Relaxed point defects in Zn2TiO4 (P4322)

Each is one defect in a periodic cell, named by the atoms that it adds and removes. Nearby atoms may have rearranged, and its site needn't be the most stable one. Unless it was free, the lattice is the bulk crystal's, which may come from another functional.

One interstitial Co atom (CoO64Ti16Zn32, charge +3, atomic moments summing to 3.9 μB), loosely relaxed in r2SCAN:
113
Lattice="5.9994 5.9994 -8.38 5.9994 -5.9994 -8.38 -5.9994 5.9994 -8.38" pbc="T T T"
Zn 4.455 7.505 -21.978
O 4.424 5.844 -20.955
Zn 6.001 4.566 -20.941
O 4.449 3.103 -20.815
O 3.072 4.412 -19.01
Ti 4.535 2.981 -18.931
Zn 4.512 6.03 -18.904
O 5.833 1.606 -18.798
O 3.096 1.629 -18.687
O 9.07 1.611 -18.743
O 5.839 4.419 -18.724
O 3.098 7.577 -18.701
Zn 1.342 4.486 -18.061
O 4.347 3.078 -16.856
O 1.569 0.207 -16.783
O 7.6 0.16 -16.767
O 10.392 0.159 -16.785
Zn 6.032 1.45 -16.751
Ti 8.998 1.466 -16.778
O 1.702 5.983 -16.752
O 4.374 6.003 -16.762
Ti 2.968 7.562 -16.754
O 4.41 0.203 -16.718
Ti 2.992 1.442 -16.736
O 1.563 8.849 -16.677
O 7.561 2.952 -16.62
O 1.677 3.085 -16.602
Zn 5.663 4.532 -16.389
Co 3.102 4.558 -16.244
O 2.85 1.623 -14.801
O 8.924 1.594 -14.816
O 2.849 7.55 -14.814
Zn 1.431 -0.019 -14.695
Zn 7.443 -0.019 -14.705
O 0.091 1.58 -14.713
O 6.158 1.606 -14.674
O 0.093 7.589 -14.705
O 0.127 10.404 -14.722
Ti 1.324 2.946 -14.565
Ti 7.506 2.952 -14.566
O 0.135 4.419 -14.633
O 6.282 4.438 -14.61
Zn 1.349 6.058 -14.551
Ti 1.383 9.006 -14.627
O 2.884 4.445 -14.51
Zn 4.474 1.588 -13.667
Zn 4.458 7.464 -13.669
Zn -1.539 7.511 -13.621
Ti 3.029 -1.403 -12.656
Zn 5.968 -1.442 -12.658
O 4.386 -0.117 -12.672
O 1.574 3.089 -12.689
O 7.607 3.082 -12.667
O 1.532 9.088 -12.729
Ti 8.97 -1.412 -12.618
O 1.565 -0.151 -12.608
O 7.586 -0.136 -12.592
Zn 5.983 4.561 -12.58
O 4.363 -2.931 -12.512
Ti -2.984 4.596 -12.543
Zn -0.007 4.566 -12.519
O -1.578 5.879 -12.522
O 1.571 5.851 -12.526
O 4.392 5.854 -12.542
O -1.563 3.079 -12.411
O 4.389 3.105 -12.422
Ti 3.004 4.576 -12.449
Zn 1.515 1.484 -11.512
Zn 7.525 1.502 -11.505
Zn 1.474 7.529 -11.509
O 3.124 -1.575 -10.715
Ti 4.522 -3.05 -10.575
O 5.757 -1.567 -10.633
O -2.882 4.402 -10.567
O 3.084 4.408 -10.582
O 5.866 -4.39 -10.487
Zn 4.502 0.016 -10.528
O -0.142 1.577 -10.455
O 5.87 1.558 -10.451
Ti -1.418 2.997 -10.506
Ti 4.6 2.971 -10.467
O 5.852 4.4 -10.474
Zn 4.575 5.993 -10.454
O -0.148 4.404 -10.42
Zn -1.456 5.991 -10.432
O 3.093 1.569 -10.349
Zn 1.674 -1.534 -9.531
Zn -4.49 4.5 -9.439
Zn 1.515 4.479 -9.383
O 4.41 -3.079 -8.574
O -1.588 2.848 -8.472
O 4.385 2.884 -8.532
Zn 5.96 -4.521 -8.409
O 1.541 0.097 -8.383
O 4.403 0.124 -8.399
Ti 2.992 1.414 -8.4
Zn 5.975 1.415 -8.37
Zn 0.019 1.503 -8.391
O 1.6 2.884 -8.245
Zn 4.453 4.481 -7.374
Zn 4.486 -1.535 -7.35
Zn -1.515 4.49 -7.345
O 2.905 1.571 -6.43
O 0.14 1.57 -6.299
Ti 1.421 2.972 -6.289
O 0.144 4.399 -6.315
Zn 1.549 0.028 -6.222
O -3.13 4.384 -6.214
O 2.901 4.407 -6.162
O 2.98 -1.608 -6.086
O 1.613 3.089 -4.342
O 1.602 -0.149 -4.139
Zn 1.528 1.532 -3.14

One interstitial Co atom (CoO64Ti16Zn32, charge +1, atomic moments summing to 2 μB), loosely relaxed in r2SCAN:
113
Lattice="5.9994 5.9994 -8.38 5.9994 -5.9994 -8.38 -5.9994 5.9994 -8.38" pbc="T T T"
Zn 5.972 4.556 -20.935
O 4.393 5.847 -20.934
O 4.403 3.088 -20.811
O 3.087 4.39 -19.01
Ti 4.562 2.985 -18.88
O 5.84 1.572 -18.84
O 5.828 4.404 -18.818
Zn 4.503 5.987 -18.823
O 3.076 1.598 -18.702
O 9.059 1.588 -18.711
O 3.118 7.59 -18.727
Zn 1.394 4.321 -18.086
Zn 7.503 4.468 -17.78
O 1.455 6.227 -17.088
O 4.425 2.876 -16.889
O 1.56 0.173 -16.765
O 10.396 0.154 -16.769
Ti 2.997 1.425 -16.755
Ti 2.915 7.508 -16.767
O 4.393 0.138 -16.74
O 7.586 0.148 -16.741
Zn 6.002 1.444 -16.744
Ti 8.99 1.447 -16.749
O 4.335 6.073 -16.673
O 7.593 2.906 -16.58
O 1.579 2.958 -16.617
O 1.55 8.934 -16.629
Co 2.554 5.107 -16.113
Zn 4.831 4.352 -15.724
O 2.883 1.577 -14.798
O 8.933 1.57 -14.782
O 2.816 7.622 -14.787
Zn 1.443 0.015 -14.66
Zn 7.424 -0.015 -14.666
O 0.126 1.605 -14.662
O 0.05 7.661 -14.685
Ti 1.398 9.078 -14.661
O 0.105 10.459 -14.675
O 6.148 1.603 -14.641
Ti 7.519 2.944 -14.588
Ti 1.421 2.972 -14.622
O 0.188 4.448 -14.645
O 6.269 4.423 -14.556
O 2.868 -1.579 -14.534
O 8.879 -1.593 -14.53
O 3.056 4.277 -14.487
Zn 1.256 6.177 -14.39
Zn -1.504 1.507 -13.575
Zn 4.47 1.523 -13.618
Zn -1.581 7.512 -13.595
Zn 4.423 7.491 -13.635
O 1.581 3.085 -12.684
O 7.636 3.063 -12.66
O 1.528 9.095 -12.713
Zn 5.94 -1.459 -12.618
Ti 2.962 -1.419 -12.555
Ti 8.98 -1.43 -12.599
O 7.561 -0.161 -12.562
O 1.546 -0.14 -12.567
O 4.361 -0.143 -12.587
O 4.412 5.853 -12.551
O 4.331 -2.927 -12.455
Zn 0.013 4.495 -12.501
Ti 3.04 4.533 -12.539
Zn 6.021 4.542 -12.525
Ti -2.969 4.561 -12.544
O -1.556 5.847 -12.549
O 1.597 5.836 -12.497
O -1.554 3.081 -12.4
O 4.404 3.082 -12.412
Zn 1.486 1.504 -11.497
Zn 7.508 1.48 -11.477
Zn 1.487 7.535 -11.503
O 3.04 -1.597 -10.622
O 5.741 -1.585 -10.573
O -2.888 4.403 -10.584
O 3.09 4.404 -10.599
O 5.837 -4.393 -10.486
Ti 4.492 -3.043 -10.513
Zn 4.499 0.007 -10.473
O 5.812 1.593 -10.494
Ti 4.564 2.997 -10.452
O 5.85 4.413 -10.466
Zn -1.452 5.983 -10.451
Zn 4.536 5.993 -10.462
O -0.156 1.555 -10.425
Ti -1.425 2.981 -10.449
O -0.14 4.393 -10.422
O 3.065 1.584 -10.325
Zn -4.483 4.515 -9.435
Zn 1.527 4.478 -9.397
O 4.402 -3.088 -8.53
O -1.611 2.878 -8.482
O 4.367 2.91 -8.51
Zn 5.973 -4.529 -8.378
O 1.538 0.135 -8.361
O 4.361 0.138 -8.371
Ti 2.942 1.423 -8.389
Zn 5.91 1.482 -8.356
Zn -0.056 1.431 -8.338
O 1.563 2.896 -8.224
Zn 4.513 -1.521 -7.331
Zn -1.541 4.473 -7.325
Zn 4.446 4.495 -7.342
O 2.868 1.577 -6.409
O 0.109 1.576 -6.265
Ti 1.396 2.974 -6.274
O 0.118 4.403 -6.282
Zn 1.507 0.009 -6.247
O 2.965 -1.618 -6.107
O 1.573 3.085 -4.32
O 1.621 -0.159 -4.153
Zn 1.508 1.506 -3.14

One interstitial Co atom (CoO64Ti16Zn32, charge -1), loosely relaxed in r2SCAN:
113
Lattice="5.9994 5.9994 -8.38 5.9994 -5.9994 -8.38 -5.9994 5.9994 -8.38" pbc="T T T"
Zn 4.469 7.526 -22.022
O 7.592 3.105 -21.089
Ti 3.036 4.576 -20.995
Zn 6.029 4.571 -20.956
O 4.432 5.865 -20.973
O 4.436 3.106 -20.837
O 3.175 4.449 -19.028
O 5.859 1.578 -18.888
Ti 4.605 2.983 -18.879
O 5.887 4.414 -18.872
Zn 4.589 6.003 -18.857
O 3.113 1.623 -18.735
O 9.042 1.576 -18.718
O 3.099 7.589 -18.709
Zn 1.653 4.807 -17.985
O 4.485 2.924 -16.912
O 1.657 0.13 -16.768
O 10.323 0.095 -16.767
O 4.428 0.158 -16.767
Zn 5.998 1.436 -16.757
Ti 8.956 1.503 -16.761
O 4.418 6.158 -16.757
O 7.551 0.141 -16.738
Ti 3.034 1.528 -16.737
O 1.792 3.039 -16.684
O 1.589 6.246 -16.74
Ti 3.047 7.496 -16.719
O 7.521 2.908 -16.605
O 1.605 8.94 -16.607
Zn 4.471 4.492 -15.705
O 2.914 1.609 -14.808
O 8.864 1.591 -14.77
Ti 1.303 2.983 -14.782
O 2.92 7.604 -14.787
Zn 7.457 -0.004 -14.675
O 6.132 4.417 -14.657
Zn 1.473 6.012 -14.651
O 0.146 7.608 -14.652
Ti 1.425 9.023 -14.66
O 0.15 10.425 -14.683
Zn 1.558 -0.004 -14.637
O 0.162 1.474 -14.61
O 6.123 1.584 -14.627
Ti 7.394 2.983 -14.633
O 2.925 -1.587 -14.525
O 2.885 4.418 -14.55
O 0.114 4.514 -14.504
Zn 4.453 1.507 -13.603
Zn -1.523 7.516 -13.614
Zn 4.484 7.493 -13.572
O 1.564 3.102 -12.706
O 7.561 3.107 -12.684
Zn 6.002 -1.474 -12.587
O 7.603 -0.153 -12.552
O 4.423 -0.149 -12.565
Ti 2.947 4.495 -12.63
Zn 5.977 4.566 -12.558
O 4.389 5.808 -12.602
O 4.421 -2.896 -12.454
Ti 3.04 -1.463 -12.549
O 1.621 -0.157 -12.548
Zn 0.023 4.577 -12.501
O -1.612 5.868 -12.547
O 1.622 5.869 -12.548
O -1.62 3.079 -12.429
O 4.405 3.077 -12.429
Zn 1.527 1.527 -11.56
Zn 1.513 7.526 -11.551
Zn 7.517 1.527 -11.519
O 3.11 -1.592 -10.598
O -2.908 4.405 -10.609
O 3.074 4.375 -10.612
O 5.895 -1.581 -10.51
Zn 4.538 -0.016 -10.461
O -0.133 1.593 -10.481
O 5.85 1.574 -10.473
Ti -1.439 2.987 -10.512
Ti 4.561 3.006 -10.487
O -0.156 4.412 -10.467
O 5.85 4.392 -10.451
Zn 4.419 5.958 -10.522
Ti 4.563 -3.066 -10.436
Zn -1.495 5.998 -10.44
O 3.083 1.578 -10.335
Zn 1.53 -1.519 -9.422
Zn -4.47 4.48 -9.436
Zn 1.514 4.502 -9.413
Co 6.027 -2.614 -8.64
O -1.576 2.924 -8.516
O 4.403 2.906 -8.518
Zn 5.98 -4.908 -8.402
O 4.226 -3.053 -8.446
O 1.578 0.144 -8.377
O 4.403 0.188 -8.366
Zn 0.012 1.474 -8.387
Ti 2.98 1.451 -8.397
Zn 5.99 1.503 -8.371
O 1.581 2.913 -8.235
Zn -1.509 4.511 -7.341
Zn 4.469 4.462 -7.332
Zn 4.485 -1.375 -7.193
O 2.9 1.587 -6.417
Zn 1.45 -0.007 -6.289
O 0.136 1.582 -6.279
Ti 1.423 2.975 -6.261
O 0.152 4.405 -6.282
O 2.908 4.405 -6.153
O 2.88 -1.579 -6.125
O 1.613 3.085 -4.324
Ti 2.984 -1.414 -4.176
O 1.577 -0.14 -4.18
Zn 1.51 1.522 -3.114
O -0.209 1.443 -2.202

One interstitial Co atom (CoO64Ti16Zn32, atomic moments summing to 1 μB), loosely relaxed in r2SCAN:
113
Lattice="5.9994 5.9994 -8.38 5.9994 -5.9994 -8.38 -5.9994 5.9994 -8.38" pbc="T T T"
O 7.545 3.109 -21.076
Zn 5.976 4.551 -20.931
O 4.393 5.85 -20.932
O 4.408 3.085 -20.819
O 3.098 4.371 -19.016
O 5.849 1.563 -18.855
Ti 4.56 2.964 -18.882
O 5.827 4.397 -18.82
Zn 4.504 5.984 -18.815
O 3.083 1.58 -18.717
O 9.068 1.586 -18.704
O 3.131 7.605 -18.746
Zn 1.447 4.341 -17.995
Zn 7.498 4.462 -17.783
O 1.446 6.245 -17.209
O 4.432 2.84 -16.907
O 1.568 0.146 -16.774
O 10.394 0.141 -16.764
Ti 2.892 7.504 -16.756
O 4.401 0.12 -16.746
O 7.585 0.137 -16.739
Ti 2.99 1.407 -16.747
Zn 6 1.427 -16.749
Ti 8.991 1.439 -16.748
O 4.363 6.099 -16.702
O 1.574 2.883 -16.628
O 7.588 2.894 -16.589
O 1.524 8.952 -16.62
Co 2.522 5.302 -16.025
Zn 4.746 4.355 -15.773
O 2.894 1.565 -14.8
O 8.923 1.569 -14.781
O 2.861 7.747 -14.763
Zn 7.446 -0.03 -14.661
O 0.123 1.598 -14.662
Ti 1.408 2.998 -14.651
O 0.047 7.692 -14.671
Ti 1.426 9.086 -14.661
O 0.117 10.487 -14.651
Zn 1.441 0.038 -14.635
O 6.147 1.576 -14.642
Ti 7.484 2.939 -14.599
O 0.154 4.43 -14.646
O 6.218 4.398 -14.602
O 2.871 -1.524 -14.51
O 3.017 4.276 -14.507
Zn 1.233 6.212 -14.356
Zn -1.506 1.51 -13.58
Zn 4.47 1.505 -13.612
Zn -1.589 7.513 -13.599
Zn 4.44 7.5 -13.621
O 1.583 3.074 -12.695
O 7.616 3.059 -12.672
Zn 5.961 -1.462 -12.594
Ti 8.988 -1.432 -12.578
O 7.569 -0.163 -12.557
O 4.383 -0.147 -12.561
Ti -2.969 4.549 -12.556
Ti 3.039 4.508 -12.587
O -1.568 5.845 -12.565
O 4.409 5.847 -12.57
Ti 2.966 -1.416 -12.537
O 1.557 -0.137 -12.529
Zn 0.015 4.49 -12.496
Zn 6.014 4.54 -12.544
O 1.588 5.835 -12.49
O 4.353 -2.919 -12.438
O -1.563 3.089 -12.415
O 4.407 3.075 -12.421
Zn 1.489 1.518 -11.492
Zn 7.504 1.477 -11.462
Zn 1.507 7.533 -11.503
O 3.059 -1.594 -10.597
O -2.898 4.406 -10.599
O 3.09 4.402 -10.603
O 5.834 -4.412 -10.486
Ti 4.52 -3.032 -10.499
O 5.783 -1.605 -10.535
Zn 4.524 0.003 -10.464
O 5.798 1.604 -10.507
O 5.844 4.415 -10.476
Zn -1.46 5.976 -10.454
Zn 4.513 5.992 -10.48
O -0.153 1.562 -10.435
Ti -1.433 2.974 -10.439
Ti 4.552 3.01 -10.448
O -0.141 4.398 -10.437
O 3.063 1.588 -10.319
Zn -4.488 4.505 -9.449
Zn 1.526 4.473 -9.412
O 4.4 -3.1 -8.521
O -1.592 2.902 -8.496
O 4.374 2.908 -8.505
Zn 5.978 -4.559 -8.378
O 1.543 0.134 -8.366
O 4.368 0.137 -8.368
Ti 2.944 1.424 -8.393
Zn 5.923 1.473 -8.354
Zn -0.06 1.445 -8.335
O 1.565 2.895 -8.224
Zn 4.484 -1.528 -7.334
Zn -1.542 4.468 -7.311
Zn 4.468 4.484 -7.323
O 2.866 1.571 -6.413
Zn 1.486 -0.013 -6.263
O 0.123 1.569 -6.258
Ti 1.405 2.972 -6.266
O 0.123 4.397 -6.271
O 2.934 -1.622 -6.122
O 2.888 4.394 -6.143
O 1.577 3.078 -4.317
O 1.608 -0.167 -4.17
Zn 1.507 1.495 -3.141

One interstitial Co atom (CoO64Ti16Zn32, charge +2, atomic moments summing to 3 μB), relaxed in r2SCAN:
113
Lattice="5.9994 5.9994 -8.38 5.9994 -5.9994 -8.38 -5.9994 5.9994 -8.38" pbc="T T T"
Zn 5.965 4.551 -20.963
O 4.391 5.85 -20.948
O 4.39 3.091 -20.79
Ti 4.59 2.995 -18.873
O 3.043 4.424 -18.94
Zn 4.561 6.028 -18.888
O 5.86 1.608 -18.796
O 5.83 4.424 -18.846
O 3.112 1.612 -18.69
O 9.037 1.573 -18.733
O 3.13 7.567 -18.699
Zn 1.194 4.567 -18.167
Zn 7.484 4.476 -17.772
O 1.57 0.171 -16.79
O 10.404 0.159 -16.783
Ti 2.997 1.399 -16.759
Ti 8.995 1.446 -16.758
O 4.385 3.012 -16.843
Co 2.997 4.492 -16.758
O 1.623 6.042 -16.817
Ti 2.998 7.528 -16.758
O 4.424 0.172 -16.727
O 7.588 0.158 -16.736
Zn 6.01 1.495 -16.712
O 1.607 3.011 -16.675
O 4.372 6.043 -16.703
O 1.572 8.853 -16.67
O 7.6 2.915 -16.567
Zn 4.799 4.57 -15.351
O 2.883 1.612 -14.828
O 8.955 1.572 -14.784
O 2.866 7.567 -14.818
Zn 1.424 -0.002 -14.695
Zn 7.441 -0.016 -14.674
O 0.134 1.607 -14.722
O 0.165 4.424 -14.672
O 0.111 7.571 -14.708
Ti 1.375 9.005 -14.662
O 0.108 10.407 -14.713
O 6.169 1.621 -14.626
Ti 7.563 2.934 -14.576
Ti 1.403 2.994 -14.646
O 2.951 4.424 -14.577
Zn 1.434 6.028 -14.632
O 8.897 -1.581 -14.513
O 6.372 4.454 -14.477
Zn -1.476 1.513 -13.592
Zn 4.465 1.542 -13.644
Zn -1.51 7.508 -13.599
Zn 4.451 7.49 -13.648
O 7.574 -2.901 -12.699
Zn 5.907 -1.436 -12.667
O 1.605 3.091 -12.729
O 1.504 9.079 -12.743
Ti 2.939 -1.421 -12.604
Ti 8.969 -1.433 -12.597
O 7.555 -0.165 -12.552
O 1.524 -0.136 -12.618
O 4.319 -0.134 -12.643
O 7.69 3.066 -12.643
Zn 0.031 4.551 -12.556
O 4.439 5.835 -12.586
O 1.605 5.85 -12.571
O 4.304 -2.933 -12.495
Ti -2.944 4.579 -12.534
Ti 3.025 4.566 -12.541
Zn 6.087 4.564 -12.469
O -1.528 5.864 -12.52
O -1.508 3.08 -12.396
O 4.42 3.098 -12.438
Zn 1.506 1.508 -11.54
Zn 7.543 1.49 -11.489
Zn 1.471 7.512 -11.546
O 2.981 -1.612 -10.67
O 5.62 -1.545 -10.661
Ti 4.429 -3.065 -10.563
O -2.853 4.392 -10.561
O 3.097 4.417 -10.625
O 5.822 -4.379 -10.512
Zn 4.392 0.027 -10.522
O 5.848 1.559 -10.483
Ti -1.381 3.007 -10.477
Ti 4.584 2.97 -10.486
O 5.865 4.403 -10.459
Zn 4.551 5.981 -10.464
O -0.115 1.573 -10.43
O 3.072 1.6 -10.35
O -0.112 4.408 -10.426
Zn -1.428 5.997 -10.443
Zn -4.467 4.476 -9.432
Zn 1.551 4.486 -9.391
O 4.392 -3.085 -8.571
O -1.577 2.854 -8.468
O 4.394 2.906 -8.538
Zn 5.983 -4.505 -8.426
O 1.595 0.14 -8.355
O 4.399 0.141 -8.401
Zn 0.013 1.418 -8.361
Ti 2.997 1.447 -8.378
Zn 5.982 1.416 -8.397
O 1.6 2.906 -8.219
Zn 4.508 -1.525 -7.365
Zn 4.444 4.488 -7.367
Zn -1.535 4.477 -7.326
O 2.922 1.599 -6.406
O 0.146 1.56 -6.274
Ti 1.41 2.971 -6.271
O 0.131 4.404 -6.297
Zn 1.599 0.026 -6.235
O -3.151 4.39 -6.197
O 3.011 -1.613 -6.087
O 1.676 -0.134 -4.114
Zn 1.528 1.541 -3.113

One interstitial Co atom (CoO64Ti16Zn32, charge +4, atomic moments summing to 1 μB), loosely relaxed in r2SCAN:
113
Lattice="5.9994 5.9994 -8.38 5.9994 -5.9994 -8.38 -5.9994 5.9994 -8.38" pbc="T T T"
Zn 5.974 4.572 -20.949
O 4.386 5.845 -20.934
O 4.347 3.12 -20.741
Zn 4.56 6.031 -18.899
Ti 4.611 3.01 -18.85
O 5.833 4.443 -18.839
O 3.13 1.633 -18.675
O 5.867 1.632 -18.748
O 9.037 1.559 -18.738
O 3.051 4.448 -18.651
O 3.148 7.543 -18.693
Zn 1.114 4.556 -18.165
Zn 7.494 4.472 -17.766
O 1.559 0.195 -16.804
O 10.4 0.155 -16.797
Ti 2.997 1.397 -16.758
Ti 8.997 1.455 -16.758
O 4.325 3.105 -16.8
Co 2.998 4.516 -16.759
O 1.698 5.926 -16.814
Ti 2.996 7.565 -16.758
O 4.436 0.194 -16.714
O 7.594 0.155 -16.722
Zn 6.048 1.473 -16.697
O 1.67 3.109 -16.716
O 4.293 5.923 -16.701
O 1.55 8.806 -16.695
O 7.605 2.917 -16.553
Zn 4.878 4.549 -15.35
O 2.943 4.447 -14.859
O 0.128 1.63 -14.77
O 2.864 1.632 -14.842
O 8.957 1.559 -14.78
O 2.848 7.546 -14.823
Zn 1.424 -0.002 -14.709
Zn 7.405 -0.006 -14.671
Ti 1.381 3.01 -14.667
O 0.158 4.44 -14.678
O 0.099 7.561 -14.705
O 0.107 10.403 -14.717
O 8.91 -1.568 -14.551
O 6.16 1.636 -14.625
Zn 1.434 6.03 -14.62
Ti 1.365 9 -14.633
Ti 7.588 2.928 -14.549
O 6.412 4.457 -14.439
Zn 4.446 1.556 -13.657
Zn -1.474 1.509 -13.599
Zn -1.521 7.515 -13.581
Zn 4.429 7.471 -13.649
O 1.646 3.119 -12.776
O 7.597 -2.895 -12.708
Zn 5.902 -1.426 -12.676
Ti 8.981 -1.437 -12.73
O 4.31 -0.126 -12.663
O 1.477 9.075 -12.741
Ti 2.945 -1.412 -12.617
O 1.524 -0.122 -12.645
O 7.707 3.058 -12.622
Zn 0.021 4.572 -12.567
O 1.608 5.846 -12.585
O 4.421 5.812 -12.603
O 4.287 -2.942 -12.516
O 7.572 -0.187 -12.537
Ti -2.95 4.588 -12.522
Zn 6.093 4.575 -12.46
O -1.528 5.878 -12.492
O -1.483 3.075 -12.397
O 4.397 3.104 -12.433
Ti 3.012 4.561 -12.412
Zn 1.515 1.514 -11.556
Zn 7.565 1.471 -11.488
Zn 1.47 7.509 -11.54
O 2.964 -1.615 -10.689
O 5.582 -1.541 -10.698
Ti 4.405 -3.07 -10.589
O 3.085 4.432 -10.589
O 5.833 -4.362 -10.514
Zn 4.36 0.017 -10.526
O 5.868 1.533 -10.466
Ti 4.626 2.928 -10.49
Ti -1.371 3.001 -10.505
O -2.841 4.372 -10.543
O 5.862 4.396 -10.459
Zn 4.589 5.994 -10.469
O -0.105 1.562 -10.433
O 3.074 1.608 -10.355
O -0.111 4.403 -10.421
Zn -1.426 5.998 -10.428
Zn -4.466 4.473 -9.435
Zn 1.522 4.488 -9.35
O 4.389 -3.082 -8.585
O 4.397 2.898 -8.548
Zn 5.946 -4.526 -8.441
O 1.59 0.142 -8.351
O 4.404 0.143 -8.406
Zn 0.046 1.442 -8.396
Ti 2.997 1.446 -8.378
Zn 5.95 1.443 -8.363
O -1.556 2.805 -8.443
O 1.596 2.898 -8.211
Zn 4.498 -1.528 -7.371
Zn 4.474 4.488 -7.409
Zn -1.535 4.472 -7.324
O 2.92 1.609 -6.402
O 0.127 1.533 -6.291
Ti 1.368 2.927 -6.27
O 0.134 4.396 -6.298
Zn 1.634 0.017 -6.232
O -3.162 4.371 -6.216
O 3.028 -1.616 -6.069
O 1.685 -0.125 -4.095
Zn 1.548 1.557 -3.101

One interstitial S atom (O64STi16Zn32, charge -2), loosely relaxed in r2SCAN:
113
Lattice="5.9994 5.9994 -8.38 5.9994 -5.9994 -8.38 -5.9994 5.9994 -8.38" pbc="T T T"
O 7.654 3.11 -21.042
Zn 5.986 4.562 -20.969
Ti 2.992 4.566 -20.89
O 4.4 5.876 -20.908
O 4.41 3.118 -20.803
O 3.089 4.354 -18.986
O 5.862 1.601 -18.857
Ti 4.575 3.022 -18.855
O 5.859 4.429 -18.85
O 3.212 7.805 -18.862
Zn 4.552 6.026 -18.825
O 9.089 1.527 -18.702
O 3.106 1.604 -18.711
Zn 1.44 4.454 -17.711
O 2.005 6.304 -17.539
O 4.417 2.926 -16.89
Ti 3.039 7.52 -16.882
O 1.647 0.125 -16.804
O 4.458 0.17 -16.757
Zn 6.017 1.487 -16.758
O 4.467 6.199 -16.768
O 10.392 0.1 -16.729
O 7.576 0.151 -16.736
Zn 0.017 1.378 -16.737
Ti 3.016 1.446 -16.737
Ti 9.016 1.406 -16.728
O 1.593 2.842 -16.574
O 7.588 2.918 -16.608
O 1.577 8.931 -16.62
S 0.109 5.645 -16.009
Zn 4.446 4.531 -15.744
O 2.907 7.567 -14.855
O 2.965 1.509 -14.784
O 8.921 1.604 -14.782
Zn 1.574 -0.081 -14.695
O 0.202 1.345 -14.673
Ti 7.392 3.02 -14.655
O 6.094 4.399 -14.669
O 0.175 10.45 -14.659
Zn 7.492 0.018 -14.632
O 6.149 1.577 -14.642
Ti 1.392 2.892 -14.589
Ti 1.438 9.003 -14.614
O 2.976 -1.579 -14.492
O 8.922 -1.589 -14.509
O 2.869 4.389 -14.536
Zn 1.64 6.091 -14.521
O -0.113 3.78 -14.301
O 0.144 7.833 -14.341
Zn -1.455 1.536 -13.625
Zn 4.504 1.486 -13.576
Zn -1.604 7.538 -13.62
Zn 4.468 7.509 -13.619
O 1.742 3.036 -12.662
O 7.551 3.103 -12.688
Zn 6.001 -1.501 -12.582
Ti 3.013 4.501 -12.584
Zn -0.023 4.682 -12.581
O 4.409 5.84 -12.603
O -1.641 5.885 -12.595
Ti 3.009 -1.457 -12.524
O 1.606 -0.184 -12.52
O 4.433 -0.144 -12.482
O 7.583 -0.146 -12.545
Zn 5.999 4.549 -12.541
O 1.608 5.857 -12.55
O 4.424 -2.94 -12.432
O -1.674 3.116 -12.434
O 4.446 3.108 -12.44
Zn 1.519 1.474 -11.542
Zn 7.561 1.505 -11.488
Zn 1.522 7.534 -11.501
O 3.047 -1.73 -10.627
O -2.899 4.503 -10.617
O -0.097 4.512 -10.566
O 3.106 4.456 -10.613
Ti 4.542 -3.033 -10.465
O 5.852 -1.665 -10.52
Zn 4.667 -0.027 -10.46
O -0.116 1.629 -10.531
O 5.826 1.62 -10.542
Ti -1.349 3.036 -10.537
Ti 4.508 3.005 -10.477
Zn -1.478 6.034 -10.466
Zn 4.535 5.996 -10.489
O 5.855 -4.454 -10.447
O 3.039 1.742 -10.375
O 5.836 4.413 -10.438
Zn -4.473 4.488 -9.459
Zn 1.528 -1.457 -9.379
Zn 1.512 4.523 -9.45
O 3.79 -0.106 -8.715
O -1.522 3.012 -8.57
O 4.402 -3.16 -8.512
Ti 2.891 1.386 -8.452
Zn 6.06 1.67 -8.5
O 4.409 2.84 -8.494
O 1.348 0.207 -8.351
Zn -0.067 1.577 -8.329
O 1.528 2.978 -8.24
Zn 4.355 -1.614 -7.282
Zn 4.506 4.438 -7.3
Zn -1.483 4.524 -7.323
O 2.882 1.581 -6.472
Zn 1.395 0.023 -6.277
Ti 1.459 3.028 -6.299
O 0.163 4.445 -6.255
O 0.14 1.649 -6.226
O 2.816 -1.569 -6.137
O 1.614 3.089 -4.316
Ti 2.975 -1.444 -4.158
O 1.547 -0.129 -4.19
Zn 1.515 1.518 -3.122
